Relaxed structures: P-6m2 WC(10-10) on Pnma LaYO3(100)

6 cells of WC(10-10) on 1 of LaYO3(100), with [1-210] along [001]; the film is strained by +1.0% and −0.1% in the plane and −0.2% along its normal. The learned potential PET-MAD placed the film on the substrate, for up to three pairs of terminations. DFT then relaxed up to 6 Å on each side of the interface, with the rest of the substrate held and the rest of the film rigid, and the same atoms of each slab alone.

The interface (30 C, 12 La, 36 O, 30 W and 12 Y atoms), relaxed in r2SCAN+rVV10:
120
Lattice="5.8676 0 0 0 8.4871 0 0 0 43.2" pbc="T T F"
O 5.118 0.135 7.005
O 5.119 4.106 7.007
O 2.282 2.12 7.472
La 5.817 6.365 7.655
Y 3.102 0.098 7.865
Y 3.101 4.144 7.867
La 0.062 2.122 7.959
O 3.574 6.364 8.076
O 1.266 4.877 9.029
O 1.265 7.856 9.025
O 4.008 0.545 9.738
O 4.009 3.692 9.737
O 0.772 2.121 10.416
La 2.799 6.365 10.501
Y 0.029 0.01 10.82
Y 0.031 4.232 10.821
O 5.147 6.366 11.121
La 3.021 2.121 11.181
O 1.808 4.83 12.024
O 1.808 7.901 12.024
O 4.741 0.587 12.705
O 4.741 3.657 12.705
O 2.17 2.122 13.519
La 0.093 6.365 13.581
Y 2.934 0 13.883
Y 2.934 4.244 13.883
La 5.774 2.122 14.185
O 3.697 6.365 14.247
O 1.126 4.83 15.061
O 1.126 7.901 15.061
O 4.06 0.587 15.742
O 4.06 3.657 15.742
O 0.764 2.122 16.557
La 2.841 6.365 16.618
Y 0 0 16.921
Y 0 4.244 16.921
La 3.027 2.122 17.223
O 5.104 6.365 17.284
O 1.808 4.83 18.099
O 1.808 7.901 18.099
O 4.741 0.587 18.78
O 4.741 3.657 18.78
O 2.188 2.122 19.644
La 0.045 6.365 19.841
Y 2.921 0.009 19.893
Y 2.921 4.235 19.893
O 3.593 6.366 20.178
La 5.763 2.122 20.267
O 1.195 4.756 21.208
O 1.195 7.975 21.208
O 4.066 0.518 21.811
O 4.066 3.726 21.811
O 0.606 2.122 22.542
La 2.92 6.367 22.5
O 5.198 6.366 22.576
La 2.816 2.123 23.015
Y 5.803 4.306 23.051
Y 5.804 8.426 23.05
O 2.044 4.672 24.038
O 2.045 8.065 24.038
C 2.207 4.928 25.442
C 2.207 7.813 25.442
C 5.117 2.127 25.468
C 5.152 4.945 25.508
C 5.151 7.796 25.508
C 2.21 2.127 25.589
W 3.705 0.728 26.246
W 3.705 3.527 26.246
W 0.714 6.371 26.234
W 3.721 6.371 26.214
W 0.739 0.739 26.251
W 0.739 3.516 26.251
C 0.734 2.127 27.916
C 3.676 2.127 27.917
C 0.75 4.956 27.899
C 3.669 4.956 27.892
C 0.749 7.786 27.899
C 3.669 7.786 27.892
W 2.207 0.712 28.743
W 5.14 0.71 28.739
W 2.207 3.542 28.743
W 5.14 3.545 28.739
W 2.208 6.371 28.728
W 5.141 6.371 28.72
C 2.209 2.127 30.409
C 5.143 2.127 30.409
C 2.209 4.956 30.409
C 5.143 4.956 30.409
C 2.209 7.785 30.409
C 5.143 7.785 30.409
W 0.739 0.714 31.243
W 3.673 0.714 31.243
W 0.739 3.543 31.243
W 3.673 3.543 31.243
W 0.739 6.372 31.243
W 3.673 6.372 31.243
C 0.738 2.128 32.916
C 3.671 2.128 32.916
C 0.738 4.957 32.916
C 3.671 4.957 32.916
C 0.738 7.786 32.916
C 3.671 7.786 32.916
W 2.204 0.715 33.766
W 5.138 0.715 33.766
W 2.204 3.544 33.766
W 5.138 3.544 33.766
W 2.204 6.373 33.766
W 5.138 6.373 33.766
C 2.198 2.127 35.472
C 5.132 2.127 35.472
C 2.198 4.956 35.472
C 5.132 4.956 35.472
C 2.198 7.785 35.472
C 5.132 7.785 35.472
W 0.731 0.713 36.188
W 3.665 0.713 36.188
W 0.731 3.542 36.188
W 3.665 3.542 36.188
W 0.731 6.371 36.188
W 3.665 6.371 36.188

The strained slab of P-6m2 WC(10-10) alone (30 C and 30 W atoms), relaxed in r2SCAN+rVV10:
60
Lattice="5.8676 0 0 0 8.4871 0 0 0 24" pbc="T T F"
C 2.168 2.132 6.697
C 5.101 2.132 6.697
C 2.168 4.961 6.697
C 5.101 4.961 6.697
C 2.168 7.79 6.697
C 5.101 7.79 6.697
W 0.701 0.718 7.296
W 3.634 0.718 7.296
W 0.701 3.547 7.296
W 3.634 3.547 7.296
W 0.701 6.376 7.296
W 3.634 6.376 7.296
C 0.701 2.132 9.014
C 3.635 2.132 9.014
C 0.701 4.961 9.014
C 3.635 4.961 9.014
C 0.701 7.79 9.014
C 3.635 7.79 9.014
W 2.168 0.718 9.834
W 5.102 0.718 9.834
W 2.168 3.547 9.834
W 5.102 3.547 9.834
W 2.168 6.376 9.834
W 5.102 6.376 9.834
C 2.169 2.131 11.51
C 5.103 2.131 11.51
C 2.169 4.96 11.51
C 5.103 4.96 11.51
C 2.169 7.79 11.51
C 5.103 7.79 11.51
W 0.699 0.719 12.345
W 3.633 0.719 12.345
W 0.699 3.548 12.345
W 3.633 3.548 12.345
W 0.699 6.377 12.345
W 3.633 6.377 12.345
C 0.698 2.132 14.017
C 3.631 2.132 14.017
C 0.698 4.961 14.017
C 3.631 4.961 14.017
C 0.698 7.79 14.017
C 3.631 7.79 14.017
W 2.164 0.719 14.867
W 5.098 0.719 14.867
W 2.164 3.548 14.867
W 5.098 3.548 14.867
W 2.164 6.378 14.867
W 5.098 6.378 14.867
C 2.158 2.132 16.573
C 5.092 2.132 16.573
C 2.158 4.961 16.573
C 5.092 4.961 16.573
C 2.158 7.79 16.573
C 5.092 7.79 16.573
W 0.691 0.718 17.289
W 3.625 0.718 17.289
W 0.691 3.547 17.289
W 3.625 3.547 17.289
W 0.691 6.376 17.289
W 3.625 6.376 17.289
